Relaxed structures from a DFT study of these cases:
- MoCl5 adsorbed on a full inhibitor layer of benzenethiol (bound by PhSH + OH* → C6H5S* + H2O; 2.7 per nm²) on amorphous Al2O3 with 7.2 OH per nm²
- the reaction [C6H5S]* + MoCl5 → Cl* + [C6H5S]MoCl4 at a full inhibitor layer of benzenethiol (bound by PhSH + OH* → C6H5S* + H2O; 2.7 per nm²) on amorphous Al2O3 with 7.2 OH per nm²
- the reaction O-H* + MoCl5 → O-MoCl4* + HCl at a full inhibitor layer of benzenethiol (bound by PhSH + OH* → C6H5S* + H2O; 2.7 per nm²) on amorphous Al2O3 with 7.2 OH per nm²
- MoCl5 adsorbed on a full inhibitor layer of benzenethiol (bound by PhSH + OH* → C6H5S* + H2O; 2.7 per nm²), less one molecule per cell, on amorphous Al2O3 with 7.2 OH per nm²
- the reaction [C6H5S]* + MoCl5 → Cl* + [C6H5S]MoCl4 at a full inhibitor layer of benzenethiol (bound by PhSH + OH* → C6H5S* + H2O; 2.7 per nm²), less one molecule per cell, on amorphous Al2O3 with 7.2 OH per nm²
- the reaction MoCl5 → MoCl4* + Cl* at a full inhibitor layer of benzenethiol (bound by PhSH + OH* → C6H5S* + H2O; 2.7 per nm²), less one molecule per cell, on amorphous Al2O3 with 7.2 OH per nm²
- the reaction O-H* + MoCl5 → O-MoCl4* + HCl at a full inhibitor layer of benzenethiol (bound by PhSH + OH* → C6H5S* + H2O; 2.7 per nm²), less one molecule per cell, on amorphous Al2O3 with 7.2 OH per nm²

They can include metastable forms and reference structures, such as a clean host or a free molecule. Learned potentials proposed many of the starting structures, and made any amorphous part.

A slab (Al36C18Cl5H26MoO58S3, net moment 1 μB), relaxed in r2SCAN+rVV10 with the first 52 atoms held:
147
Lattice="10.3634 0 0 -0.0736 10.699 0 0 0 30" pbc="T T F"
H 0.559 4.656 6
H 9.607 0.713 6.199
H 5.632 10.403 6.731
O 0.467 5.129 6.829
O 9.748 10.666 6.761
H 9.216 6.821 7.071
O 5.081 10.394 7.52
H 5.85 3.325 7.611
H 1.074 0.032 7.696
O 8.667 6.339 7.703
O 9.895 2.857 7.856
O 7.309 9.059 7.923
O 7.394 1.112 8.008
O 5.21 2.731 8.013
O 2.407 3.369 8.13
Al 9.449 4.684 8.081
Al 1.776 5.05 8.104
O 2.843 6.349 8.106
Al 8.641 10.293 8.097
O 1.708 0.529 8.281
Al 1.059 2.227 8.485
Al 5.694 1.061 8.626
O 7.882 4.029 8.639
O 9.609 8.793 8.656
Al 8.473 2.212 8.85
Al 5.698 9.097 8.78
Al 8.071 7.672 8.858
O 3.776 9.044 9.201
Al 3.864 3.176 9.336
O 0.419 4.942 9.326
O 9.387 0.712 9.424
Al 3.141 7.388 9.432
O 4.031 1.361 9.509
O 6.329 7.542 9.528
Al 2.936 10.63 9.5
O 5.972 10.427 9.972
Al 6.879 4.149 10.114
O 0.801 2.328 10.245
O 5.134 4.168 10.174
Al 10.305 8.272 10.16
O 1.593 7.613 10.329
O 9.011 7.104 10.36
O 7.605 2.534 10.503
O 2.728 4.054 10.619
Al 0.226 0.58 10.739
O 4.096 6.629 10.674
Al 0.954 4.024 10.781
O 1.936 10.629 10.955
O 7.274 5.504 11.122
Al 5.875 6.843 11.183
O 9.971 9.604 11.252
Al 4.009 4.947 11.604
Al 5.884 10.102 11.629
Al 8.889 5.922 11.7
O 10.066 4.547 11.945
Al 8.008 1.806 12.084
Al 2.011 7.261 12.079
O 9.725 1.291 12.221
O 6.391 8.454 12.192
O 4.389 10.555 12.47
O 6.87 0.541 12.579
O 2.509 5.656 12.618
O 5.24 5.983 12.622
O 0.311 7.452 12.68
Al 2.556 10.416 12.677
O 4.504 3.588 12.78
Al 10.116 9.144 12.9
O 2.757 8.557 13.023
O 7.607 3.091 13.174
O 2.297 1.449 13.307
O 8.641 5.943 13.495
O 0.904 10.236 13.547
Al 0.37 1.213 13.742
Al 3.513 2.557 13.782
Al 6.016 3.352 13.79
Al 9.726 4.36 13.819
Al 7.115 8.528 13.869
Al 5.408 0.256 13.978
O 8.86 8.624 13.978
Al 5.178 6.184 14.335
O 0.181 2.867 14.378
Al 2.288 5.451 14.396
Al 9.986 7.046 14.447
O 5.062 1.907 14.475
O 0.572 5.518 14.504
O 2.628 3.735 14.799
O 3.546 6.671 14.849
O 6.549 7.167 14.786
O 6.629 10.001 14.784
H 1.7 3.375 14.931
O 6.059 4.734 14.887
Al 2.879 8.385 14.859
O 3.867 9.984 14.863
O 9.433 0.809 15.03
Al 7.663 5.65 15.097
O 1.076 8.031 15.212
O 8.638 4.169 15.314
Al 9.174 2.537 15.711
Al 8.042 0.015 15.761
H 3.844 10.343 15.771
O 8.932 6.694 15.916
O 7.552 1.693 16.228
H 0.967 8.049 16.177
H 8.677 7.444 16.497
H 6.858 1.955 16.845
H 2.114 0.661 17.02
Cl 1.933 5.592 17.312
S 3.026 8.656 17.376
S 8.036 9.202 17.403
C 3.104 0.723 17.461
H 3.087 2.868 17.526
S 0.08 2.587 17.6
Cl 5.19 6.012 17.629
C 3.653 1.968 17.744
H 0.393 10.243 17.712
H 7.827 4.018 17.791
C 3.733 10.245 17.775
C 4.9 2.058 18.357
C 4.993 10.345 18.361
H 5.297 3.033 18.621
H 5.549 9.448 18.58
C 5.6 0.895 18.662
C 8.404 4.148 18.699
C 10.287 10.221 18.685
C 9.674 3.558 18.825
C 8.975 9.768 18.8
Mo 3.319 6.672 18.951
H 6.572 0.949 19.144
H 6.914 5.374 19.623
H 1.719 0.265 19.721
C 7.891 4.918 19.731
C 0.625 10.615 19.82
C 0.045 3.756 20.005
Cl 1.408 7.309 20.024
H 1.034 3.323 20.09
C 8.375 9.688 20.057
Cl 3.549 4.715 20.196
H 7.363 9.309 20.151
Cl 4.711 7.801 20.411
C 8.632 5.116 20.894
C 9.892 4.531 21.024
C 0.024 10.553 21.069
C 9.084 10.081 21.185
H 8.228 5.727 21.691
H 0.117 4.693 21.919
H 0.648 0.157 21.951
H 8.613 10.016 22.158

A slab (Al36C18Cl5H26MoO58S3, net moment 1 μB), relaxed in r2SCAN+rVV10 with the first 52 atoms held:
147
Lattice="10.3634 0 0 -0.0736 10.699 0 0 0 30" pbc="T T F"
H 0.559 4.656 6
H 9.607 0.713 6.199
H 5.632 10.403 6.731
O 0.467 5.129 6.829
O 9.748 10.666 6.761
H 9.216 6.821 7.071
O 5.081 10.394 7.52
H 5.85 3.325 7.611
H 1.074 0.032 7.696
O 8.667 6.339 7.703
O 9.895 2.857 7.856
O 7.309 9.059 7.923
O 7.394 1.112 8.008
O 5.21 2.731 8.013
O 2.407 3.369 8.13
Al 9.449 4.684 8.081
Al 1.776 5.05 8.104
O 2.843 6.349 8.106
Al 8.641 10.293 8.097
O 1.708 0.529 8.281
Al 1.059 2.227 8.485
Al 5.694 1.061 8.626
O 7.882 4.029 8.639
O 9.609 8.793 8.656
Al 8.473 2.212 8.85
Al 5.698 9.097 8.78
Al 8.071 7.672 8.858
O 3.776 9.044 9.201
Al 3.864 3.176 9.336
O 0.419 4.942 9.326
O 9.387 0.712 9.424
Al 3.141 7.388 9.432
O 4.031 1.361 9.509
O 6.329 7.542 9.528
Al 2.936 10.63 9.5
O 5.972 10.427 9.972
Al 6.879 4.149 10.114
O 0.801 2.328 10.245
O 5.134 4.168 10.174
Al 10.305 8.272 10.16
O 1.593 7.613 10.329
O 9.011 7.104 10.36
O 7.605 2.534 10.503
O 2.728 4.054 10.619
Al 0.226 0.58 10.739
O 4.096 6.629 10.674
Al 0.954 4.024 10.781
O 1.936 10.629 10.955
O 7.274 5.504 11.122
Al 5.875 6.843 11.183
O 9.971 9.604 11.252
Al 4.009 4.947 11.604
Al 8.876 5.933 11.68
Al 5.939 10.121 11.662
O 10.036 4.574 11.898
Al 8.075 1.799 12.063
Al 2.002 7.238 12.097
O 9.793 1.307 12.231
O 6.402 8.423 12.19
O 7.038 0.489 12.527
O 2.505 5.622 12.63
O 5.235 5.975 12.609
O 4.424 10.46 12.575
O 4.536 3.555 12.727
O 0.299 7.467 12.701
Al 2.548 10.399 12.676
Al 10.09 9.159 12.903
O 7.694 3.127 13.13
O 2.725 8.54 13.076
O 2.38 1.407 13.304
O 8.629 5.948 13.489
O 0.876 10.24 13.584
Al 6.06 3.294 13.704
Al 9.671 4.351 13.741
Al 0.417 1.23 13.771
Al 3.549 2.571 13.801
Al 7.087 8.484 13.869
O 0.457 3.004 14.021
O 8.835 8.657 14.003
Al 5.228 0.146 14.166
Al 5.172 6.114 14.312
O 5.106 1.869 14.404
Al 2.304 5.342 14.417
Al 9.998 7.028 14.445
O 0.571 5.499 14.457
H 1.107 3.231 14.709
O 6.125 4.686 14.804
O 3.545 6.613 14.843
O 6.518 7.128 14.819
O 6.566 9.951 14.775
Al 2.831 8.301 14.903
O 9.352 1.107 14.989
O 2.953 3.775 14.968
Al 7.676 5.619 15.072
O 3.785 9.899 15.091
O 8.701 4.123 15.294
O 1.037 8.033 15.277
Al 8.035 0.046 15.59
O 8.919 6.68 15.909
Al 8.836 2.554 16.046
H 3.752 10.261 16.001
O 7.303 1.596 16.176
H 0.87 8.1 16.229
Cl 1.629 1.563 16.404
H 8.659 7.473 16.43
H 6.488 1.695 16.716
Mo 3.097 3.304 17.189
Cl 1.661 5.166 17.2
S 8.782 9.469 17.23
Cl 4.609 1.317 17.425
Cl 4.901 4.649 17.41
S 3.3 7.759 17.378
H 6.182 8.233 17.752
H 1.92 10.282 17.751
S 9.634 2.713 18.116
H 9.593 5.562 18.449
C 7.589 9.657 18.547
C 2.271 8.353 18.645
C 6.415 8.906 18.571
C 1.755 9.653 18.614
C 8.428 3.803 18.85
C 8.699 5.174 18.92
H 7.063 2.24 19.41
Cl 2.602 2.937 19.372
C 7.285 3.298 19.469
H 8.866 0.403 19.572
C 7.836 6.019 19.605
C 7.894 10.501 19.614
H 0.778 0.479 19.671
H 8.061 7.079 19.663
H 4.659 8.403 19.684
C 5.562 8.996 19.665
C 1.065 10.157 19.706
H 2.436 6.531 19.788
C 2.046 7.542 19.773
C 6.43 4.149 20.16
C 6.701 5.512 20.229
H 5.541 3.742 20.628
C 5.868 9.83 20.733
C 7.033 10.585 20.702
H 6.034 6.178 20.764
C 1.312 8.038 20.834
C 0.83 9.35 20.811
H 7.348 0.554 21.52
H 5.195 9.893 21.58
H 1.116 7.406 21.692
H 0.265 9.733 21.652

A slab (Al36C18Cl5H26MoO58S3, net moment 1 μB), relaxed in r2SCAN+rVV10 with the first 52 atoms held:
147
Lattice="10.3634 0 0 -0.0736 10.699 0 0 0 30" pbc="T T F"
H 0.559 4.656 6
H 9.607 0.713 6.199
H 5.632 10.403 6.731
O 0.467 5.129 6.829
O 9.748 10.666 6.761
H 9.216 6.821 7.071
O 5.081 10.394 7.52
H 5.85 3.325 7.611
H 1.074 0.032 7.696
O 8.667 6.339 7.703
O 9.895 2.857 7.856
O 7.309 9.059 7.923
O 7.394 1.112 8.008
O 5.21 2.731 8.013
O 2.407 3.369 8.13
Al 9.449 4.684 8.081
Al 1.776 5.05 8.104
O 2.843 6.349 8.106
Al 8.641 10.293 8.097
O 1.708 0.529 8.281
Al 1.059 2.227 8.485
Al 5.694 1.061 8.626
O 7.882 4.029 8.639
O 9.609 8.793 8.656
Al 8.473 2.212 8.85
Al 5.698 9.097 8.78
Al 8.071 7.672 8.858
O 3.776 9.044 9.201
Al 3.864 3.176 9.336
O 0.419 4.942 9.326
O 9.387 0.712 9.424
Al 3.141 7.388 9.432
O 4.031 1.361 9.509
O 6.329 7.542 9.528
Al 2.936 10.63 9.5
O 5.972 10.427 9.972
Al 6.879 4.149 10.114
O 0.801 2.328 10.245
O 5.134 4.168 10.174
Al 10.305 8.272 10.16
O 1.593 7.613 10.329
O 9.011 7.104 10.36
O 7.605 2.534 10.503
O 2.728 4.054 10.619
Al 0.226 0.58 10.739
O 4.096 6.629 10.674
Al 0.954 4.024 10.781
O 1.936 10.629 10.955
O 7.274 5.504 11.122
Al 5.875 6.843 11.183
O 9.971 9.604 11.252
Al 4.009 4.947 11.604
Al 5.884 10.104 11.637
Al 8.886 5.929 11.697
O 10.083 4.584 11.939
Al 8 1.808 12.093
Al 2.012 7.262 12.081
O 9.718 1.299 12.181
O 6.396 8.462 12.211
O 4.4 10.56 12.511
O 6.882 0.519 12.605
O 2.517 5.653 12.634
O 5.242 5.981 12.621
O 0.325 7.471 12.694
Al 2.563 10.438 12.665
O 4.469 3.601 12.811
Al 10.131 9.164 12.906
O 2.768 8.569 13.01
O 7.548 3.093 13.153
O 2.316 1.473 13.305
O 8.664 5.97 13.492
O 0.921 10.271 13.521
Al 0.386 1.261 13.682
Al 3.512 2.565 13.836
Al 5.991 3.371 13.804
Al 9.783 4.409 13.813
Al 7.131 8.556 13.893
Al 5.445 0.263 14.009
O 8.88 8.653 14.005
O 0.184 2.905 14.269
Al 5.183 6.204 14.33
Al 2.315 5.451 14.407
O 5.069 1.908 14.505
O 0.609 5.562 14.537
Al 10.001 7.075 14.467
O 6.555 7.182 14.78
Al 2.873 8.391 14.829
O 9.411 0.862 14.889
O 2.828 3.808 14.95
O 6.054 4.756 14.905
O 3.554 6.699 14.857
O 3.908 9.936 14.932
O 6.667 10.023 14.858
Al 7.67 5.651 15.076
O 1.079 8.103 15.211
O 8.652 4.176 15.278
Al 9.253 2.557 15.634
H 2.251 3.531 15.69
Al 8.142 0.034 15.759
O 8.921 6.685 15.914
H 3.939 10.236 15.859
H 0.839 8.425 16.098
O 7.692 1.684 16.334
H 8.719 7.434 16.515
H 7.044 1.957 16.991
S 9.105 9.365 17.217
Cl 1.992 5.606 17.35
S 0.365 2.647 17.361
H 2.123 0.563 17.549
S 3.002 8.589 17.458
H 8.167 4.1 17.728
C 3.173 0.588 17.821
Cl 5.345 6.265 17.789
C 3.836 10.097 17.885
H 3.199 2.711 18.12
C 3.778 1.794 18.154
H 5.749 9.201 18.308
C 5.179 10.12 18.268
C 5.83 0.629 18.645
C 5.101 1.815 18.584
C 9.975 3.467 18.724
C 8.71 4.065 18.665
H 5.55 2.751 18.899
C 8.72 9.63 18.934
H 6.85 0.633 19.012
H 9.833 0.806 19.03
Mo 3.311 6.712 18.996
H 7.671 7.759 19.135
C 9.267 0.068 19.586
C 8.023 8.652 19.641
H 7.166 5.086 19.74
C 8.151 4.635 19.803
C 0.315 3.483 19.934
H 1.302 3.038 19.983
Cl 1.31 7.08 20.05
Cl 3.794 4.763 20.143
Cl 4.323 8.088 20.539
C 9.005 0.245 20.938
C 8.851 4.636 21.005
C 7.78 8.831 20.997
C 10.12 4.068 21.06
H 9.361 1.141 21.433
H 7.233 8.072 21.542
C 8.223 9.978 21.646
H 8.415 5.086 21.888
H 0.321 4.082 21.985
H 8.022 10.116 22.701

A slab (Al36C18H26O58S3), relaxed in r2SCAN+rVV10 with the first 52 atoms held:
141
Lattice="10.3634 0 0 -0.0736 10.699 0 0 0 30" pbc="T T F"
H 0.559 4.656 6
H 9.607 0.713 6.199
H 5.632 10.403 6.731
O 0.467 5.129 6.829
O 9.748 10.666 6.761
H 9.216 6.821 7.071
O 5.081 10.394 7.52
H 5.85 3.325 7.611
H 1.074 0.032 7.696
O 8.667 6.339 7.703
O 9.895 2.857 7.856
O 7.309 9.059 7.923
O 7.394 1.112 8.008
O 5.21 2.731 8.013
O 2.407 3.369 8.13
Al 9.449 4.684 8.081
Al 1.776 5.05 8.104
O 2.843 6.349 8.106
Al 8.641 10.293 8.097
O 1.708 0.529 8.281
Al 1.059 2.227 8.485
Al 5.694 1.061 8.626
O 7.882 4.029 8.639
O 9.609 8.793 8.656
Al 8.473 2.212 8.85
Al 5.698 9.097 8.78
Al 8.071 7.672 8.858
O 3.776 9.044 9.201
Al 3.864 3.176 9.336
O 0.419 4.942 9.326
O 9.387 0.712 9.424
Al 3.141 7.388 9.432
O 4.031 1.361 9.509
O 6.329 7.542 9.528
Al 2.936 10.63 9.5
O 5.972 10.427 9.972
Al 6.879 4.149 10.114
O 0.801 2.328 10.245
O 5.134 4.168 10.174
Al 10.305 8.272 10.16
O 1.593 7.613 10.329
O 9.011 7.104 10.36
O 7.605 2.534 10.503
O 2.728 4.054 10.619
Al 0.226 0.58 10.739
O 4.096 6.629 10.674
Al 0.954 4.024 10.781
O 1.936 10.629 10.955
O 7.274 5.504 11.122
Al 5.875 6.843 11.183
O 9.971 9.604 11.252
Al 4.009 4.947 11.604
Al 5.883 10.104 11.635
Al 8.886 5.933 11.695
O 10.078 4.585 11.941
Al 7.987 1.81 12.094
Al 2.003 7.288 12.088
O 9.705 1.298 12.179
O 6.388 8.456 12.214
O 4.394 10.562 12.477
O 6.877 0.518 12.606
O 2.484 5.653 12.577
O 5.242 5.973 12.619
O 0.309 7.468 12.7
Al 2.565 10.418 12.695
O 4.426 3.628 12.851
Al 10.109 9.162 12.909
O 7.515 3.104 13.142
O 2.768 8.55 13.061
O 2.299 1.471 13.31
O 8.654 5.97 13.492
O 0.901 10.265 13.522
Al 0.376 1.254 13.676
Al 5.966 3.374 13.813
Al 9.766 4.407 13.807
Al 3.481 2.564 13.865
Al 7.105 8.556 13.902
Al 5.406 0.263 14.003
O 8.856 8.651 14.012
O 0.167 2.903 14.25
Al 2.291 5.418 14.315
Al 5.152 6.192 14.323
O 5.055 1.918 14.506
Al 9.996 7.077 14.481
O 0.599 5.55 14.561
O 6.521 7.176 14.793
O 9.398 0.869 14.898
O 6.03 4.757 14.932
O 3.51 6.611 14.86
Al 2.88 8.387 14.931
O 3.847 10.042 14.854
O 6.64 10.028 14.856
O 2.751 3.8 14.972
Al 7.655 5.645 15.051
O 1.043 8.078 15.225
O 8.628 4.166 15.265
Al 9.257 2.56 15.638
H 2.054 3.51 15.606
Al 8.12 0.036 15.752
H 3.799 10.378 15.77
O 8.894 6.674 15.918
H 0.874 8.359 16.141
O 7.71 1.677 16.386
H 8.682 7.412 16.526
H 7.049 1.931 17.037
H 2.144 0.408 17.247
S 9.009 9.352 17.248
S 0.454 2.79 17.277
S 3.196 8.384 17.28
C 3.161 0.45 17.628
H 8.19 4.066 17.727
C 3.825 9.962 17.774
H 3.116 2.573 17.872
C 3.708 1.675 18.001
C 5.101 10.041 18.346
H 5.677 9.133 18.474
C 4.973 1.738 18.573
C 10.119 3.707 18.616
C 8.81 4.197 18.606
C 5.694 0.561 18.763
H 9.754 1.012 18.788
H 5.38 2.688 18.903
C 8.682 9.815 18.932
H 6.665 0.588 19.242
C 9.211 0.334 19.435
H 7.699 7.959 19.383
C 8.304 4.876 19.707
H 7.283 5.244 19.68
H 1.555 3.53 19.778
C 0.543 3.917 19.753
C 8.026 8.916 19.771
C 8.965 0.67 20.761
C 0.034 4.608 20.844
C 9.092 5.089 20.832
H 9.308 1.628 21.135
C 7.792 9.256 21.098
C 8.212 10.486 21.594
H 0.661 4.762 21.715
H 8.697 5.627 21.685
H 7.27 8.559 21.742
H 8.093 0.05 22.626

A slab (Al36C18H26O58S3), relaxed in r2SCAN+rVV10 with the first 52 atoms held:
141
Lattice="10.3634 0 0 -0.0736 10.699 0 0 0 30" pbc="T T F"
H 0.559 4.656 6
H 9.607 0.713 6.199
H 5.632 10.403 6.731
O 0.467 5.129 6.829
O 9.748 10.666 6.761
H 9.216 6.821 7.071
O 5.081 10.394 7.52
H 5.85 3.325 7.611
H 1.074 0.032 7.696
O 8.667 6.339 7.703
O 9.895 2.857 7.856
O 7.309 9.059 7.923
O 7.394 1.112 8.008
O 5.21 2.731 8.013
O 2.407 3.369 8.13
Al 9.449 4.684 8.081
Al 1.776 5.05 8.104
O 2.843 6.349 8.106
Al 8.641 10.293 8.097
O 1.708 0.529 8.281
Al 1.059 2.227 8.485
Al 5.694 1.061 8.626
O 7.882 4.029 8.639
O 9.609 8.793 8.656
Al 8.473 2.212 8.85
Al 5.698 9.097 8.78
Al 8.071 7.672 8.858
O 3.776 9.044 9.201
Al 3.864 3.176 9.336
O 0.419 4.942 9.326
O 9.387 0.712 9.424
Al 3.141 7.388 9.432
O 4.031 1.361 9.509
O 6.329 7.542 9.528
Al 2.936 10.63 9.5
O 5.972 10.427 9.972
Al 6.879 4.149 10.114
O 0.801 2.328 10.245
O 5.134 4.168 10.174
Al 10.305 8.272 10.16
O 1.593 7.613 10.329
O 9.011 7.104 10.36
O 7.605 2.534 10.503
O 2.728 4.054 10.619
Al 0.226 0.58 10.739
O 4.096 6.629 10.674
Al 0.954 4.024 10.781
O 1.936 10.629 10.955
O 7.274 5.504 11.122
Al 5.875 6.843 11.183
O 9.971 9.604 11.252
Al 4.009 4.947 11.604
Al 5.899 10.097 11.626
Al 8.886 5.933 11.701
O 10.056 4.549 11.95
Al 8.002 1.817 12.087
Al 1.991 7.267 12.08
O 9.729 1.31 12.237
O 6.396 8.442 12.193
O 4.393 10.537 12.434
O 6.876 0.545 12.576
O 2.482 5.654 12.571
O 5.235 5.98 12.626
O 0.281 7.441 12.68
Al 2.567 10.402 12.702
O 4.501 3.578 12.768
Al 10.095 9.135 12.9
O 2.74 8.535 13.044
O 7.596 3.113 13.165
O 2.294 1.436 13.321
O 8.621 5.946 13.502
O 0.879 10.223 13.559
Al 0.39 1.2 13.739
Al 3.477 2.599 13.827
Al 5.995 3.344 13.786
Al 9.7 4.384 13.806
Al 7.085 8.507 13.881
Al 5.369 0.26 13.958
O 8.835 8.632 13.99
O 0.298 2.913 14.348
Al 2.28 5.373 14.32
Al 5.137 6.156 14.334
O 5.05 1.907 14.473
O 0.562 5.521 14.524
Al 9.977 7.051 14.47
H 1.236 3.255 14.672
O 2.623 3.753 14.799
O 6.506 7.15 14.81
O 3.801 10.034 14.783
O 6.594 9.994 14.764
O 6.039 4.721 14.922
O 3.5 6.604 14.876
Al 2.868 8.368 14.903
O 9.416 0.915 15.038
Al 7.643 5.633 15.097
O 1.037 8.028 15.223
O 8.647 4.144 15.288
Al 8.011 0.041 15.701
H 3.699 10.441 15.665
Al 9.096 2.55 15.864
O 8.897 6.686 15.922
O 7.451 1.692 16.188
H 0.955 8.134 16.185
H 8.653 7.423 16.521
H 1.944 0.432 16.743
H 6.718 1.899 16.777
H 2.687 2.725 17.177
C 2.889 0.598 17.254
S 3.163 8.513 17.276
S 8.049 9.294 17.392
C 3.305 1.901 17.508
C 3.59 10.193 17.66
S 10.216 2.673 17.779
H 0.578 9.595 17.829
C 4.486 2.135 18.201
H 7.475 3.49 18.336
H 4.8 3.151 18.413
C 9.507 4.192 18.374
C 4.768 10.447 18.375
C 5.239 1.052 18.648
C 8.128 4.326 18.561
H 1.047 5.164 18.564
C -0.022 5.258 18.713
H 5.376 9.609 18.688
C 0.048 9.963 18.699
C 9.022 9.96 18.727
C 7.595 5.505 19.069
H 6.152 1.226 19.208
H 6.523 5.595 19.21
C 9.807 6.426 19.243
C 8.434 6.556 19.423
H 0.104 7.244 19.512
H 8.024 7.468 19.836
C 0.768 10.416 19.797
H 1.85 10.412 19.76
H 7.279 10.34 19.922
C 8.358 10.39 19.877
C 0.18 0.175 20.929
C 9.155 0.157 20.967
H 0.744 0.536 21.78
H 8.628 0.496 21.851

A slab (Al36C18H26O58S3), relaxed in r2SCAN+rVV10 with the first 52 atoms held:
141
Lattice="10.3634 0 0 -0.0736 10.699 0 0 0 30" pbc="T T F"
H 0.559 4.656 6
H 9.607 0.713 6.199
H 5.632 10.403 6.731
O 0.467 5.129 6.829
O 9.748 10.666 6.761
H 9.216 6.821 7.071
O 5.081 10.394 7.52
H 5.85 3.325 7.611
H 1.074 0.032 7.696
O 8.667 6.339 7.703
O 9.895 2.857 7.856
O 7.309 9.059 7.923
O 7.394 1.112 8.008
O 5.21 2.731 8.013
O 2.407 3.369 8.13
Al 9.449 4.684 8.081
Al 1.776 5.05 8.104
O 2.843 6.349 8.106
Al 8.641 10.293 8.097
O 1.708 0.529 8.281
Al 1.059 2.227 8.485
Al 5.694 1.061 8.626
O 7.882 4.029 8.639
O 9.609 8.793 8.656
Al 8.473 2.212 8.85
Al 5.698 9.097 8.78
Al 8.071 7.672 8.858
O 3.776 9.044 9.201
Al 3.864 3.176 9.336
O 0.419 4.942 9.326
O 9.387 0.712 9.424
Al 3.141 7.388 9.432
O 4.031 1.361 9.509
O 6.329 7.542 9.528
Al 2.936 10.63 9.5
O 5.972 10.427 9.972
Al 6.879 4.149 10.114
O 0.801 2.328 10.245
O 5.134 4.168 10.174
Al 10.305 8.272 10.16
O 1.593 7.613 10.329
O 9.011 7.104 10.36
O 7.605 2.534 10.503
O 2.728 4.054 10.619
Al 0.226 0.58 10.739
O 4.096 6.629 10.674
Al 0.954 4.024 10.781
O 1.936 10.629 10.955
O 7.274 5.504 11.122
Al 5.875 6.843 11.183
O 9.971 9.604 11.252
Al 4.009 4.947 11.604
Al 5.904 10.096 11.629
Al 8.88 5.932 11.7
O 10.063 4.553 11.956
Al 7.998 1.809 12.083
Al 1.997 7.272 12.081
O 9.731 1.315 12.245
O 6.395 8.436 12.19
O 4.401 10.541 12.438
O 6.9 0.519 12.584
O 2.474 5.65 12.565
O 5.238 5.975 12.62
O 0.298 7.467 12.703
Al 2.572 10.406 12.72
O 4.483 3.584 12.772
Al 10.095 9.154 12.902
O 2.761 8.53 13.045
O 7.562 3.097 13.147
O 2.279 1.457 13.301
O 8.636 5.975 13.495
O 0.884 10.233 13.562
Al 0.403 1.216 13.742
Al 3.465 2.603 13.827
Al 5.979 3.346 13.779
Al 9.729 4.409 13.805
Al 7.082 8.508 13.874
Al 5.345 0.26 13.978
O 8.831 8.674 14.002
Al 2.287 5.367 14.314
Al 5.144 6.151 14.326
O 0.299 2.922 14.39
O 5.034 1.912 14.477
O 0.575 5.541 14.538
Al 9.995 7.073 14.478
H 1.26 3.265 14.698
O 2.606 3.745 14.811
O 6.513 7.147 14.802
O 6.561 9.979 14.777
O 3.699 10.113 14.757
O 6.035 4.719 14.915
O 3.505 6.581 14.857
Al 2.889 8.358 14.899
O 9.446 0.922 15.07
Al 7.644 5.642 15.1
O 8.631 4.148 15.222
O 1.061 8.059 15.252
H 3.524 10.543 15.617
Al 8.035 0.005 15.665
Al 9.063 2.568 15.84
O 8.909 6.701 15.92
O 7.439 1.649 16.149
H 0.985 8.141 16.216
H 8.588 7.472 16.445
H 6.713 1.805 16.764
H 1.657 10.695 16.983
H 7 3.758 17.213
S 3.464 8.367 17.175
C 2.687 0.322 17.385
H 2.133 2.397 17.418
S 8.055 9.265 17.373
C 2.906 1.673 17.642
C 3.614 10.067 17.647
S 9.866 3.059 17.88
C 7.42 4.471 17.908
H 5.595 5.599 17.95
H 0.012 7.69 18.047
C 4.104 2.096 18.207
C 6.606 5.516 18.337
C 4.797 10.503 18.255
H 4.271 3.148 18.41
C 8.742 4.347 18.364
C 5.072 1.15 18.538
C 9.429 9.582 18.458
H 5.572 9.779 18.473
C 0.054 8.609 18.623
H 5.994 1.461 19.023
H 8.749 0.772 19.146
C 9.519 0.022 19.261
C 9.198 5.28 19.3
C 7.077 6.441 19.261
H 6.444 7.254 19.591
C 1.049 8.784 19.577
H 10.214 5.202 19.669
C 8.371 6.303 19.75
H 1.813 8.026 19.689
C 0.168 0.202 20.193
C 1.076 9.931 20.359
H 8.755 7.013 20.472
H 0.184 1.107 20.789
H 1.863 10.072 21.09
